Relaxed surfaces of La2CuO4 (Cmce)

Miller indices refer to the conventional cell with roughly a = 5.3 Å, b = 13.1 Å, c = 5.4 Å. A slab's termination, or an adsorbate's site, needn't be the most stable one. Unless it was free, the lattice is the bulk crystal's, which may come from another functional.

A (131) slab (8 Cu, 16 La and 32 O atoms), relaxed in r2SCAN+rVV10:
56
Lattice="7.5795 0 0 -2.0017 8.6784 0 0 0 27.152" pbc="T T F"
O -0.062 4.407 8.186
O 3.706 0.539 8.308
O 3.756 6.384 8.437
Cu 3.743 2.362 9.062
Cu -0.057 2.665 9.122
La 5.535 5.048 9.12
La 1.916 5.054 9.085
O 5.604 2.575 9.244
O 1.87 2.555 9.259
La 3.509 8.471 9.467
La -0.025 8.65 9.69
O -0.062 1.141 10.403
O 1.567 6.891 10.489
O 5.959 6.767 10.586
O 3.667 4.276 10.739
O 3.753 1.337 10.911
O 0.035 4.085 11.166
La 5.669 2.604 11.87
La 1.853 2.676 11.886
Cu 7.566 0.001 12.046
O 3.687 8.52 12.005
Cu 3.796 0.021 12.221
O 1.873 0.149 12.208
La -0.083 6.067 12.356
La 3.729 5.996 12.458
O 5.437 4.496 13.255
O 2.096 4.345 13.513
O -0.236 1.852 13.639
O 1.829 7.381 13.572
O 5.608 7.494 13.58
O 4.002 1.701 13.897
La 5.71 0.201 14.694
La 1.943 0.13 14.796
O -0.013 6.048 14.944
Cu 5.643 6.176 14.931
Cu 1.873 6.196 15.106
O 3.75 6.356 15.147
La 0.006 3.521 15.266
La 3.77 3.593 15.282
O 1.825 2.112 15.986
O 5.686 4.859 16.241
O 5.772 1.92 16.413
O 1.478 8.108 16.565
O 1.921 5.056 16.749
O -1.71 7.984 16.663
La -0.117 6.225 17.462
La 3.928 6.405 17.685
O -0.011 3.641 17.893
O 3.834 3.621 17.908
La 3.903 1.149 18.032
Cu 1.916 3.531 18.03
La -0.056 1.143 18.067
Cu 5.695 3.835 18.09
O 3.681 8.492 18.715
O 5.733 5.658 18.844
O 1.921 1.79 18.966

A (110) slab (12 Cu, 24 La and 48 O atoms), relaxed in r2SCAN+rVV10:
84
Lattice="7.0752 0 0 0 10.8193 0 0 0 30.4032" pbc="T T F"
O 3.483 2.065 8.315
Cu 1.844 2.858 8.266
La 2.524 5.786 8.734
La 2.667 10.659 8.762
O 0.59 4.061 8.88
O 3.291 7.984 9.005
O 0.678 1.405 9.093
O 0.499 6.865 9.072
O 0.605 9.527 9.129
La 5.425 2.761 9.489
O 4.519 4.951 9.614
La 5.578 8.256 9.594
O 4.702 10.531 9.723
Cu 6.991 5.427 10.123
Cu 7.063 0.057 10.2
La 1.686 8.147 11.038
La 1.625 2.656 11.138
O 2.171 5.681 11.231
O 2.206 0.164 11.272
O 6.458 1.382 11.378
O 6.4 6.772 11.417
O 6.65 4.067 11.459
O 6.661 9.514 11.535
O 3.819 2.842 11.879
La 4.364 5.353 12.03
O 3.797 8.327 12.066
La 4.386 10.787 12.1
Cu 6.021 2.722 12.685
Cu 6.019 8.124 12.718
La 0.672 5.491 13.401
La 0.687 0.025 13.461
O 1.25 2.484 13.592
O 1.196 7.914 13.69
O 5.529 1.368 13.936
O 5.672 4.071 13.982
O 5.521 6.758 13.955
O 5.696 9.466 14.034
O 2.813 5.188 14.293
O 2.818 10.597 14.363
La 3.401 2.766 14.531
La 3.39 8.147 14.525
Cu 5.083 0 15.202
Cu 5.083 5.41 15.202
La 6.777 2.672 15.878
La 6.765 8.053 15.872
O 0.274 0.223 16.04
O 0.278 5.631 16.11
O 4.471 1.353 16.369
O 4.645 4.062 16.448
O 4.494 6.748 16.421
O 4.638 9.452 16.468
O 1.895 2.905 16.713
O 1.841 8.335 16.812
La 2.405 10.794 16.942
La 2.42 5.328 17.002
Cu 4.147 2.696 17.686
Cu 4.146 8.098 17.718
La 5.781 0.033 18.304
O 6.37 2.493 18.337
La 5.803 5.466 18.373
O 6.347 7.977 18.524
O 3.506 1.306 18.868
O 3.516 6.752 18.945
O 3.766 4.047 18.986
O 3.708 9.437 19.025
O 0.886 10.656 19.132
O 0.921 5.139 19.172
La 1.466 8.163 19.265
La 1.405 2.673 19.366
Cu 3.103 10.762 20.204
Cu 3.176 5.393 20.28
O 5.465 0.289 20.68
La 4.589 2.563 20.809
O 5.648 5.868 20.789
La 4.741 8.059 20.914
O 2.487 1.293 21.274
O 2.592 3.954 21.331
O 2.414 9.414 21.31
O 6.876 2.835 21.398
O 2.501 6.758 21.523
La 0.425 0.16 21.641
La 0.568 5.033 21.669
Cu 1.247 7.961 22.138
O 6.684 8.755 22.088

A (221) slab (10 Cu, 20 La and 40 O atoms, net moment 2 μB), relaxed in r2SCAN+rVV10 with the first 27 atoms held:
70
Lattice="7.0752 0 0 -1.9918 11.8859 0 0 0 27.6215" pbc="T T F"
O 3.831 3.324 11.763
La 3.396 9.187 12.048
O 6.471 1.723 12.092
O 5.475 7.666 12.092
La 0.692 6.272 12.172
O 2.248 0.596 12.299
Cu 6.079 3.481 12.691
O 2.835 6.365 13.082
La 4.392 0.69 13.21
O 5.687 5.239 13.29
La -0.304 9.661 13.333
O 4.692 11.182 13.29
O 1.253 3.638 13.619
Cu 5.083 6.962 13.811
O 1.839 10.285 14.002
O 5.475 2.741 14.332
La 3.396 4.263 14.288
O 4.479 8.684 14.332
La 0.692 1.347 14.412
O 0.257 7.558 14.539
Cu 4.088 10.442 14.931
O 2.835 1.441 15.322
La 2.4 7.652 15.45
O 5.687 0.315 15.53
O 4.692 6.258 15.53
La -0.304 4.737 15.573
O -0.739 10.6 15.859
O 2.196 10.018 8.392
O 0.17 3.233 8.782
O -0.516 9.212 8.83
La 4.346 10.325 8.915
La 1.565 7.849 9.051
Cu -0.042 4.915 9.315
O 3.31 1.565 9.46
O 0.328 0.493 9.728
La 5.498 2.121 9.908
O -0.476 6.656 9.858
O 3.707 8.146 9.902
La 0.749 11.249 9.884
O 2.114 5.511 10.29
Cu -1.057 8.361 10.392
La 1.786 2.731 10.804
O 2.911 11.295 10.932
O -0.585 4.233 11.025
La 4.279 5.711 11.028
O -1.428 10.061 11.084
O 1.186 8.602 11.389
Cu -1.941 11.866 11.55
Cu 5.08 2.056 16.103
O 1.909 5.328 16.267
La 1.345 11.144 16.427
O 4.552 3.82 16.567
La -1.194 8.177 16.622
O 0.284 2.515 16.717
O 3.647 9.814 16.675
Cu 4.168 5.585 17.279
O 0.98 8.465 17.258
O -0.605 5.82 17.721
La 2.401 2.699 17.758
O 3.576 7.362 17.805
La 4.733 11.833 17.751
O 4.862 1.513 17.973
O 1.964 0.359 18.383
Cu 3.165 9.081 18.4
La 1.572 6.068 18.577
La 5.81 3.635 18.733
O 3.598 4.672 18.859
O 0.903 3.903 19.204
O 3.139 10.716 19.235
Cu 1.502 11.526 19.179

A (111) slab (6 Cu, 12 La and 24 O atoms), relaxed in r2SCAN+rVV10 with the first 18 atoms held:
42
Lattice="7.0752 0 0 -1.9918 7.3131 0 0 0 26.0816" pbc="T T F"
O 2.835 6.522 10.981
Cu 0 0 11.492
O 6.471 1.799 11.46
Cu -0.996 3.657 11.492
O -1.388 5.514 11.524
O 2.248 0.791 12.003
O 1.253 4.09 12.328
La 4.392 1.159 12.841
La 3.396 4.89 12.773
O 5.475 3.455 13.28
O 4.692 7.169 13.344
La 0.692 2.153 13.783
La -0.304 5.735 13.851
O 1.839 6.534 14.297
O 2.835 2.521 14.621
Cu 5.083 3.311 15.132
O 4.479 5.111 15.1
Cu 4.088 6.968 15.132
Cu 0.974 0.29 7.815
O 0.237 2.05 7.809
Cu 0.067 3.97 7.834
O -0.74 5.719 7.821
O 2.102 4.549 8.895
O 3.164 0.886 8.968
La 5.353 1.547 9.289
La 4.301 5.135 9.31
O 0.231 0.079 9.596
O -0.676 3.766 9.615
La 0.692 6.135 10.046
La 1.736 2.45 10.109
O 3.896 3.184 10.781
O 5.62 1.497 15.137
O 0.25 3.982 15.592
O 1.225 0.168 15.724
La 3.35 0.837 16.451
La 2.383 4.446 16.526
La -0.247 1.794 17.198
O 4.89 3.26 17.154
La -1.214 5.489 17.191
O 3.855 6.897 17.151
O 0.924 6.014 17.542
O 1.874 2.399 17.565

A (132) slab (10 Cu, 20 La and 40 O atoms), relaxed in r2SCAN+rVV10 with the first 27 atoms held:
70
Lattice="8.9063 0 0 -2.456 10.0197 0 0 0 27.138" pbc="T T F"
O 0.229 2.688 11.531
La 2.832 7.941 11.596
O 6.07 2.394 11.931
O 0.22 7.513 12.041
O 2.37 5.322 12.21
La 6.623 6.961 12.298
Cu 7.203 3.802 12.514
La 7.783 0.643 12.729
O 3.129 2.281 12.818
O 5.279 0.091 12.986
O -0.571 5.209 13.097
La 0.212 9.682 13.432
O 5.27 4.916 13.496
Cu 0.73 6.508 13.569
O 5.097 8.1 13.642
La 1.249 3.334 13.706
O 2.032 7.807 14.041
O 7.544 2.906 14.152
O 0.788 0.715 14.32
La 5.04 2.354 14.409
Cu 3.165 9.214 14.624
La 3.745 6.055 14.84
O -0.909 7.694 14.928
O 1.241 5.503 15.097
O 6.753 0.602 15.207
La 7.536 5.075 15.542
O 3.688 0.309 15.607
O 5.331 7.006 8.076
La 3.423 5.818 8.358
O -0.182 1.233 8.891
O 5.211 4.396 8.864
Cu 6.33 5.823 9.255
La 5.822 8.957 9.335
La 6.745 2.407 9.603
O 2.231 4.084 9.568
O 1.935 7.001 9.598
O -1.384 7.173 9.836
O 4.374 2.083 9.926
La 1.813 1.765 10.132
Cu -0.221 8.53 10.409
La 0.545 5.335 10.643
O 4.195 9.909 10.572
O 7.023 4.659 10.673
O 4.694 6.703 10.875
O 0.858 9.907 11.008
La 4.226 4.235 11.302
Cu 4.764 1.032 11.385
O -1.87 9.42 11.463
O 3.221 3.568 15.745
La 6.114 8.764 15.707
Cu 8.016 1.958 15.78
O 0.522 3.144 16.188
O 3.404 8.367 16.436
O 5.818 6.377 16.485
La 0.962 7.68 16.464
O 6.098 3.179 16.595
Cu 1.57 4.559 16.816
La 2.059 1.333 16.909
O 8.432 0.845 17.242
O 2.832 5.914 17.288
La 5.904 0.613 17.529
O -0.204 5.815 17.517
O -0.976 8.84 17.736
La 4.431 4.087 17.834
Cu 3.953 7.297 18.079
O 3.938 1.803 18.222
Cu 6.251 9.363 18.552
La 7.02 6.735 18.723
O 4.489 8.96 18.889
O 5.037 5.964 19.165

A (241) slab (12 Cu, 24 La and 48 O atoms, net moment 2 μB), relaxed in r2SCAN+rVV10 with the first 31 atoms held:
84
Lattice="8.9063 0 0 -3.917 10.9703 0 0 0 28.038" pbc="T T F"
La 2.706 2.77 12.003
Cu 5.72 4.117 12.091
La -0.172 5.463 12.18
O 0.794 1.26 12.507
O 2.884 10.881 12.467
O 3.735 0.376 12.64
O 6.23 5.861 12.64
La 3.619 6.407 12.931
Cu -2.335 7.682 13.055
La 0.618 8.957 13.179
O 4.419 4.017 13.47
O -1.993 9.502 13.47
O 7.359 3.133 13.603
O 1.353 4.482 13.643
La 4.409 9.9 13.931
Cu 2.434 0.276 14.019
La 5.448 1.622 14.107
O -0.402 7.041 14.395
O 2.498 8.389 14.435
O 2.944 2.02 14.568
O 5.439 7.505 14.568
La 0.333 2.566 14.859
Cu 3.286 3.841 14.983
La 6.239 5.116 15.107
O 1.133 0.176 15.398
O 3.627 5.661 15.398
O 0.157 10.263 15.531
O 6.974 0.641 15.571
La 1.124 6.059 15.858
Cu 4.138 7.406 15.947
La -1.755 8.752 16.035
O 2.986 3.607 8.242
O 6.197 5.07 8.372
La 1.274 2.071 8.619
O -0.967 2.728 8.606
La 5.2 3.057 9.004
Cu -0.918 4.517 8.953
O 2.047 7.844 9.077
La 2.176 5.571 9.357
O -0.288 6.157 9.605
O 6.067 0.825 9.653
O 0.132 0.101 9.826
O 2.834 1.298 10.103
Cu 0.318 7.916 10.082
La 6.041 6.506 10.15
La 3.046 9.594 10.196
O 1.006 3.684 10.539
O 4.035 5.232 10.713
O 6.951 4.215 10.762
O 0.632 9.646 10.767
Cu 4.785 0.573 11.004
La -2.035 10.317 11.101
La 7.814 1.868 11.169
O -1.225 7.851 11.404
O 5.186 2.428 11.51
O 4.662 8.376 11.61
O 1.627 6.94 11.895
O -0.692 4.621 16.216
O 5.195 3.148 16.475
O 4.675 9.139 16.514
O 2.157 3.633 16.642
La 2.038 9.589 16.714
La 2.967 1.165 16.94
Cu -3.847 10.928 17.09
O 0.322 1.841 17.302
O 2.882 7.321 17.33
O 5.867 6.372 17.379
O -0.039 7.915 17.506
La 6.805 1.937 17.826
La 3.783 5.007 17.864
Cu 0.684 3.56 18.005
O -1.971 10.173 17.989
O 4.729 0.331 18.227
O 1.324 5.336 18.517
O 3.715 10.696 18.54
La -1.11 5.873 18.658
La 4.926 8.212 18.889
O -1.048 3.615 18.984
Cu 1.987 6.847 19.514
La -0.413 9.404 19.455
O 3.833 6.347 19.707
Cu 2.615 9.798 19.66
O -1.943 7.761 19.832
O 1.603 8.472 20.313

A (132) slab (10 Cu, 20 La and 40 O atoms), relaxed in r2SCAN+rVV10 with the first 25 atoms held:
70
Lattice="8.9063 0 0 -2.456 10.0197 0 0 0 25.9774" pbc="T T F"
La -1.085 4.945 11.123
O 2.763 9.711 11.059
O -0.303 9.418 11.458
O 5.21 4.516 11.569
O 7.359 2.326 11.737
La 2.706 3.964 11.826
Cu 3.286 0.805 12.041
La 1.41 7.666 12.257
O 5.662 9.305 12.345
O -1.094 7.114 12.514
O 4.419 2.213 12.624
O 1.353 1.919 13.024
La 5.201 6.686 12.959
Cu 5.72 3.512 13.097
La 6.239 0.338 13.234
O 1.18 5.104 13.169
O 7.021 4.811 13.569
O 1.171 9.929 13.679
O 3.321 7.738 13.848
La -1.332 9.377 13.936
Cu -0.752 6.218 14.152
La -0.172 3.059 14.368
O 4.08 4.697 14.456
O 6.23 2.507 14.624
O 0.38 7.625 14.735
O 1.699 1.264 7.82
Cu -0.097 1.158 8.108
La 6.807 6.533 8.243
O 4.505 6.59 8.329
O 2.19 8.317 8.45
Cu 2.493 2.626 8.743
La 2.102 6.014 8.788
O 7.219 1.007 9.046
O 6.695 4.429 9.129
La 0.367 9.479 9.075
O -2.001 8.844 9.168
O 3.534 4.051 9.326
O -0.058 6.658 9.469
La 4.264 8.722 9.627
Cu 4.782 5.425 9.892
La 5.582 2.374 10.069
O 3.079 1.605 10.289
O 0.824 3.669 10.439
O 5.949 6.823 10.541
La 0.304 1.368 10.896
O 2.884 6.462 10.924
Cu -1.659 8.135 10.953
O 6.329 7.516 14.944
La 3.499 2.135 15.016
Cu 1.731 8.897 15.195
O 8.391 0.621 15.266
O 5.447 0.188 15.61
La 2.305 5.688 15.617
O 1.685 3.327 15.801
O -0.651 5.391 15.856
La 5.862 4.652 16.07
Cu 6.607 1.592 16.275
La 4.735 8.329 16.482
O 2.542 0.41 16.672
O 4.335 6.103 16.836
O 7.905 2.913 16.882
O 2.077 8.21 16.95
O 4.889 2.488 16.973
La -0.314 7.546 17.074
La 0.388 1.004 17.443
Cu -0.036 4.394 17.381
O 6.757 8.748 17.722
La 4.591 0.379 17.905
O 6.875 0.41 17.857
O 0.899 5.785 17.944

A (241) slab (12 Cu, 24 La and 48 O atoms), relaxed in r2SCAN+rVV10 with the first 35 atoms held:
84
Lattice="8.9063 0 0 -3.917 10.9703 0 0 0 28.382" pbc="T T F"
O 2.944 2.02 11.849
O 5.439 7.505 11.849
La 0.333 2.566 12.139
Cu 3.286 3.841 12.263
La 6.239 5.116 12.388
O 1.133 0.176 12.678
O 3.627 5.661 12.678
O 0.157 10.263 12.811
O 6.974 0.641 12.851
La 1.124 6.059 13.139
Cu 4.138 7.406 13.227
La -1.755 8.752 13.316
O 5.219 3.2 13.603
O -0.788 4.548 13.643
O 2.153 3.664 13.776
O 4.648 9.15 13.776
La 2.036 9.695 14.067
Cu 0 0 14.191
La 2.953 1.275 14.315
O 0.342 1.821 14.606
O 2.836 7.306 14.606
O 5.777 6.422 14.739
O -0.229 7.771 14.779
La 6.744 2.218 15.066
Cu 0.852 3.565 15.155
La 3.866 4.911 15.243
O -1.984 10.329 15.531
O 4.833 0.708 15.571
O 1.362 5.309 15.704
O 3.857 10.794 15.704
La -1.249 5.855 15.994
Cu 1.704 7.13 16.119
La 4.656 8.404 16.243
O -0.45 3.465 16.533
O 2.045 8.95 16.533
O 7.102 4.198 8.195
O 0.836 3.403 8.469
La 7.75 2.038 8.719
O 5.3 2.453 8.896
La 2.705 2.475 9.333
Cu 5.647 4.204 9.256
O 1.499 7.114 9.304
La -0.118 5.348 9.487
O 3.705 0.357 9.893
O 5.976 5.929 9.864
O 2.686 10.857 10.043
O 0.472 1.165 10.18
La 3.408 6.425 10.376
Cu -2.266 7.601 10.35
La 0.73 9.101 10.424
O 4.194 4.114 10.473
O -1.846 9.329 10.793
O 7.329 3.244 10.943
O 1.417 4.647 11.111
Cu 2.416 0.198 11.225
La 4.433 10.087 11.246
La 5.427 1.56 11.322
O -0.578 6.933 11.68
O 2.47 8.336 11.809
O 2.475 2.567 16.614
O 5.463 3.933 16.691
La -0.456 9.334 16.953
La 0.5 0.914 17.147
Cu 2.575 10.759 17.195
O 3.601 6.384 17.311
O -2.306 7.772 17.439
O 6.935 1.601 17.607
La 4.372 2.019 17.854
O 0.749 6.852 17.895
La 1.524 4.531 17.997
Cu 7.321 3.326 18.162
O 4.406 9.701 18.241
O -1.107 5.073 18.474
O 2.145 0.046 18.573
O 1.241 10.638 18.553
La 5.111 5.576 18.924
O 3.456 3.875 19.05
La 2.33 8.391 19.006
Cu -0.693 6.77 19.17
O -0.308 8.578 19.54
La -2.884 8.865 19.711
Cu -0.304 10.516 19.677
O 4.095 7.485 20
O -2.161 6.754 20.235

A (111) slab (6 Cu, 12 La and 24 O atoms, net moment 0.8 μB), relaxed in r2SCAN+rVV10:
42
Lattice="7.0752 0 0 -1.9918 7.3131 0 0 0 26.4972" pbc="T T F"
O 2.169 4.627 7.684
La 3.618 3.173 8.65
La 2.659 6.618 8.703
Cu 0.619 4.192 8.811
O 5.854 3.698 9.246
Cu 1.731 0.563 9.364
O 1.478 2.434 9.407
O 4.732 7.27 9.388
O 0.48 6.136 9.451
O 4.165 1.313 10.168
O 3.271 4.861 10.309
La 6.442 1.89 10.85
La 5.522 5.527 10.889
O 1.586 0.513 11.479
O 0.572 4.16 11.506
La 2.649 2.78 11.961
La 1.687 6.416 12.052
O 4.814 3.293 12.625
O 3.83 7.099 12.62
Cu 0.996 0.345 13.249
O 0.512 2.187 13.243
Cu 0 4.002 13.249
O -0.512 5.816 13.254
O 3.245 0.904 13.877
O 2.261 4.71 13.872
La 5.388 1.587 14.445
La 4.426 5.224 14.536
O 0.406 0.177 15.018
O -0.572 3.844 14.991
La 1.553 2.477 15.608
La 0.633 6.113 15.647
O 3.805 3.143 16.189
O 2.91 6.69 16.329
O -0.48 1.867 17.046
Cu 0.261 0.127 17.133
O 2.344 0.733 17.109
O -1.478 5.569 17.09
O 1.221 4.306 17.251
Cu -0.619 3.811 17.686
La 4.416 1.385 17.794
La 3.457 4.831 17.847
O 4.906 3.377 18.814

A (010) slab (8 Cu, 16 La and 32 O atoms), relaxed in r2SCAN+rVV10:
56
Lattice="5.3089 0 0 0 10.8193 0 0 0 27.0496" pbc="T T F"
O 2.951 2.085 7.748
O 0.299 6.011 7.748
O 0.154 0.001 7.864
O 2.811 8.1 7.858
La 5.16 2.374 8.317
La 2.508 5.739 8.315
La 5.185 8.201 8.352
La 2.533 10.713 8.351
O 1.095 3.844 9.898
O 3.749 4.24 9.857
Cu 2.62 2.709 10.032
Cu 5.272 5.377 10.051
O 1.176 9.313 10.192
O 3.832 9.605 10.187
O 1.459 1.201 10.271
O 4.115 1.506 10.342
O 4.103 6.883 10.266
Cu 2.635 8.104 10.282
Cu 5.293 10.81 10.261
O 1.454 6.589 10.356
La 0.078 2.727 12.027
La 2.716 5.293 12.001
La 5.304 8.146 12.049
La 2.672 10.801 12.068
O 2.606 2.906 12.609
O 5.27 5.1 12.582
O 2.726 8.371 12.644
O 0.019 10.613 12.672
O 2.674 5.581 14.319
O 0.072 7.823 14.347
O 2.615 0.275 14.41
O 5.261 2.469 14.382
La 0.018 5.393 14.924
La 2.649 8.048 14.943
La 0.061 0.082 14.991
La 2.732 2.648 14.964
O 1.461 3.869 16.65
O 4.109 9.605 16.636
O 4.113 4.174 16.721
Cu 2.638 5.384 16.731
Cu 5.289 8.09 16.71
O 1.448 9.311 16.726
O 1.177 6.589 16.804
O 3.831 6.882 16.799
Cu 2.618 10.817 16.94
Cu 5.275 2.666 16.959
O 1.095 1.135 17.134
O 3.75 1.531 17.093
La 5.188 5.481 18.64
La 2.531 7.993 18.639
La 2.505 3 18.674
La 5.162 10.456 18.676
O 2.809 5.374 19.128
O 0.157 8.094 19.133
O 0.297 3.29 19.244
O 2.953 10.183 19.244

A (130) slab (8 Cu, 16 La and 32 O atoms), relaxed in r2SCAN+rVV10 with the first 26 atoms held:
56
Lattice="5.4096 0 0 0 10.3163 0 0 0 30.4577" pbc="T T F"
La 5.359 7.304 12.415
O 2.464 0.507 12.513
Cu 0 4.098 12.698
O 2.946 7.689 12.882
La 0.05 0.892 12.98
O 4.057 3.001 13.453
O 1.352 3.146 13.63
La 2.755 5.255 14.103
O 0.241 8.774 14.2
Cu 2.705 2.049 14.385
O 5.168 5.64 14.57
La 2.654 9.159 14.667
O 4.057 0.952 15.141
O 1.352 1.097 15.317
La 5.359 3.206 15.79
O 2.464 6.725 15.888
Cu 0 0 16.073
O 2.946 3.591 16.257
La 0.05 7.11 16.355
O 4.057 9.219 16.828
O 1.352 9.365 17.005
La 2.755 1.157 17.478
O 0.241 4.676 17.575
Cu 2.705 8.267 17.76
O 5.168 1.542 17.945
La 2.654 5.061 18.042
O 0.349 3.615 8.35
O 1.089 9.749 8.792
La 0.002 1.467 8.968
Cu 5.374 8.545 9.528
La 0.095 5.26 9.64
O 3.166 1.332 9.715
O 4.079 7.285 10.015
O 1.356 7.256 10.242
La 2.66 9.426 10.601
Cu 2.743 6.247 10.959
O 0.324 2.362 11.067
O 5.176 9.54 11.282
La 2.683 2.788 11.371
O 4.066 5.033 11.635
O 1.401 5.148 11.832
O 4.106 7.217 18.626
O 1.361 7.333 18.823
La 5.388 9.577 19.086
O 2.471 2.825 19.175
O 3.028 10.003 19.391
Cu 0.038 6.118 19.499
La 5.365 2.939 19.857
O 4.061 5.11 20.216
O 1.375 5.081 20.443
O 0.461 0.718 20.743
La 2.8 7.106 20.817
Cu 2.67 3.822 20.931
La 2.707 0.582 21.49
O 3.794 2.617 21.665
O 3.052 8.751 22.109

A (110) slab (6 Cu, 12 La and 24 O atoms), relaxed in r2SCAN+rVV10 with the first 14 atoms held:
42
Lattice="5.4096 0 0 0 7.0752 0 0 0 29.7202" pbc="T T F"
Cu 2.705 6.079 12.741
La 5.359 0.692 13.424
O 2.946 1.253 13.651
O 4.057 5.475 13.928
O 1.352 5.687 14.014
O 0.241 2.835 14.292
La 2.654 3.396 14.519
Cu 0 5.083 15.202
La 2.755 6.771 15.885
O 5.168 0.257 16.112
O 4.057 4.479 16.389
O 1.352 4.692 16.475
O 2.464 1.839 16.752
La 0.05 2.4 16.979
Cu 2.428 1.774 8.207
O 3.076 3.492 8.442
O 1.246 0.476 8.802
La 5.243 2.645 8.787
O 3.887 0.649 9.126
La 2.58 5.559 9.519
O 0.349 4.658 9.693
Cu 5.355 7.029 10.128
La 2.724 1.656 11.16
O 5.204 2.209 11.248
O 4.05 6.479 11.441
O 1.352 6.699 11.491
O 2.539 3.805 11.941
La 0.052 4.408 12.083
Cu 2.705 4.118 17.683
La 5.355 5.818 18.33
O 2.879 6.303 18.433
O 4.084 3.513 18.886
O 1.329 3.727 18.977
O 0.184 0.919 19.148
La 2.686 1.386 19.473
Cu 0.006 3.167 20.18
O 5.022 5.574 20.733
La 2.769 4.743 20.781
O 4.11 2.49 21.259
O 1.34 2.632 21.291
O 2.313 6.932 21.371
La 0.098 0.545 21.634

A (152) slab (12 Cu, 24 La and 48 O atoms, net moment 2 μB), relaxed in r2SCAN+rVV10 with the first 31 atoms held:
84
Lattice="8.9063 0 0 0.1213 11.9158 0 0 0 26.2641" pbc="T T F"
O 4.833 1.288 11.345
O 2.491 3.458 11.394
Cu 8.176 8.331 11.37
La 1.371 5.922 11.747
O 7.666 6.54 11.736
O 7.774 0.58 11.891
La 5.162 7.111 11.946
O 1.933 0.09 11.965
Cu 7.324 4.747 12.257
O 3.809 9.403 12.549
La 0.58 2.382 12.568
O 6.875 8.913 12.623
O 6.982 2.954 12.778
La 4.371 3.572 12.767
Cu 6.472 1.162 13.144
O 3.25 6.035 13.12
O 0.909 8.205 13.169
La 8.695 10.668 13.522
O 6.083 11.286 13.511
O 0.35 4.837 13.74
O 6.191 5.327 13.665
La 3.579 11.858 13.72
Cu 5.742 9.493 14.032
O 2.106 2.234 14.324
La 7.904 7.129 14.343
O 5.171 1.744 14.398
La 2.789 8.318 14.542
O 5.4 7.7 14.553
O 8.112 1.036 14.944
Cu 4.89 5.909 14.919
O 1.668 10.782 14.895
O 2.417 8.323 7.313
Cu 2.078 9.983 7.921
O 5.55 6.161 8.162
La 4.54 8.249 8.387
O 2.206 3.041 8.473
Cu 1.588 7.118 8.477
La 8.217 9.947 8.646
O 4.881 2.652 8.901
O 1.332 11.241 9.022
La 3.843 4.636 9.061
O 1.167 5.464 9.228
O 6.99 11.676 9.219
La 7.489 6.078 9.35
Cu 0.8 3.6 9.484
O 6.518 8.528 9.617
O 4.037 10.324 9.645
La 2.94 1.261 9.76
O 0.404 7.908 9.838
O 0.452 1.85 10.105
La 6.688 2.148 10.104
O 3.437 7.341 10.256
Cu 0.109 0.053 10.516
O 8.259 4.16 10.61
O 5.349 4.909 10.908
La 2.228 9.558 10.897
O 8.65 10.15 11.025
La 5.873 10.74 11.056
La 7.03 3.532 15.324
O 4.359 4.166 15.254
La 1.867 4.671 15.447
O 7.664 9.316 15.449
O 4.798 10.04 15.717
Cu 3.98 2.266 15.794
O 0.676 6.859 16.003
La 6.259 0.161 16.203
O 3.608 0.413 16.186
O 3.764 6.447 16.301
La 1.086 1.129 16.503
O 8.912 3.834 16.619
O 6.563 5.761 16.758
Cu 3.35 10.643 16.784
O 5.738 2.537 17.031
La 5.762 8.104 16.958
O 2.802 8.864 17.008
O 2.772 2.966 17.075
La 0.333 9.62 17.251
O 8.178 11.615 17.427
La 4.359 4.391 17.734
Cu 2.643 7.191 17.726
O 1.993 11.255 17.804
La 8.66 5.854 17.903
O 7.67 8.011 18.182
O 2.191 5.537 18.3

A (152) slab (12 Cu, 24 La and 48 O atoms, net moment 2 μB), relaxed in r2SCAN+rVV10 with the first 33 atoms held:
84
Lattice="8.9063 0 0 0.1213 11.9158 0 0 0 27.4793" pbc="T T F"
O 1.362 5.376 11.599
O 6.536 8.457 11.94
Cu 0.852 3.585 11.965
O 4.195 10.627 11.989
La 2.953 1.175 12.342
O 0.342 1.793 12.331
La 6.744 2.364 12.541
O 0.571 7.749 12.486
O 3.636 7.259 12.56
Cu 0 0 12.852
O 5.391 4.657 13.144
O 8.457 4.166 13.219
La 2.284 9.551 13.163
O 8.686 10.123 13.373
La 6.075 10.741 13.362
O 4.833 1.288 13.715
Cu 8.176 8.331 13.74
O 2.491 3.458 13.764
La 1.371 5.922 14.117
O 7.666 6.54 14.106
O 1.933 0.09 14.335
O 7.774 0.58 14.261
La 5.162 7.111 14.316
Cu 7.324 4.747 14.627
La 0.58 2.382 14.938
O 3.809 9.403 14.919
O 6.875 8.913 14.993
O 6.982 2.954 15.148
La 4.371 3.572 15.137
Cu 6.472 1.162 15.514
O 3.25 6.035 15.49
O 0.909 8.205 15.539
O 6.083 11.286 15.881
O 1.299 2.682 8.224
O 6.93 1.474 8.732
O 3.718 3.998 8.72
Cu 3.034 2.33 9.024
La 6.062 3.664 8.959
La 1.392 4.872 9.049
O 4.399 10.052 9.206
La 5.325 0.102 9.763
O 2.937 0.631 9.768
La 0.139 1.463 9.76
O 2.922 6.46 9.767
O 8.671 7.21 9.878
Cu 2.694 10.705 10.099
O 8.081 3.768 10.198
O 5.712 5.668 10.274
La 4.53 8.167 10.478
O 2.13 9.006 10.697
O 2.108 3.04 10.778
La 8.547 9.336 10.844
O 5.089 2.49 10.855
Cu 1.686 7.171 11
O 1.178 11.342 11.267
La 3.851 4.772 11.412
O 7.061 11.845 11.421
La 7.612 5.978 11.528
La 8.862 10.691 15.881
La 3.522 0.042 15.977
O 0.388 4.887 16.053
O 6.246 5.345 16.223
Cu 5.734 9.51 16.477
La 7.806 7.354 16.612
O 5.158 1.705 16.728
O 2.205 2.265 16.651
O 5.327 7.686 16.828
La 2.931 8.465 16.982
O 8.162 0.966 17.171
O 1.835 11.088 17.266
Cu 4.771 5.951 17.432
O 7.775 9.597 17.605
La 7.034 3.351 17.675
La 2.019 4.641 17.691
O 4.48 4.078 17.861
O 4.532 10.246 17.876
O 3.064 6.604 18.267
La 6.484 11.715 18.297
La 1.108 1.26 18.546
O 0.287 3.4 18.676
Cu 4.371 2.422 18.853
Cu 3.68 11.477 18.927
O 6.186 1.891 19.249
O 3.208 1.19 19.61
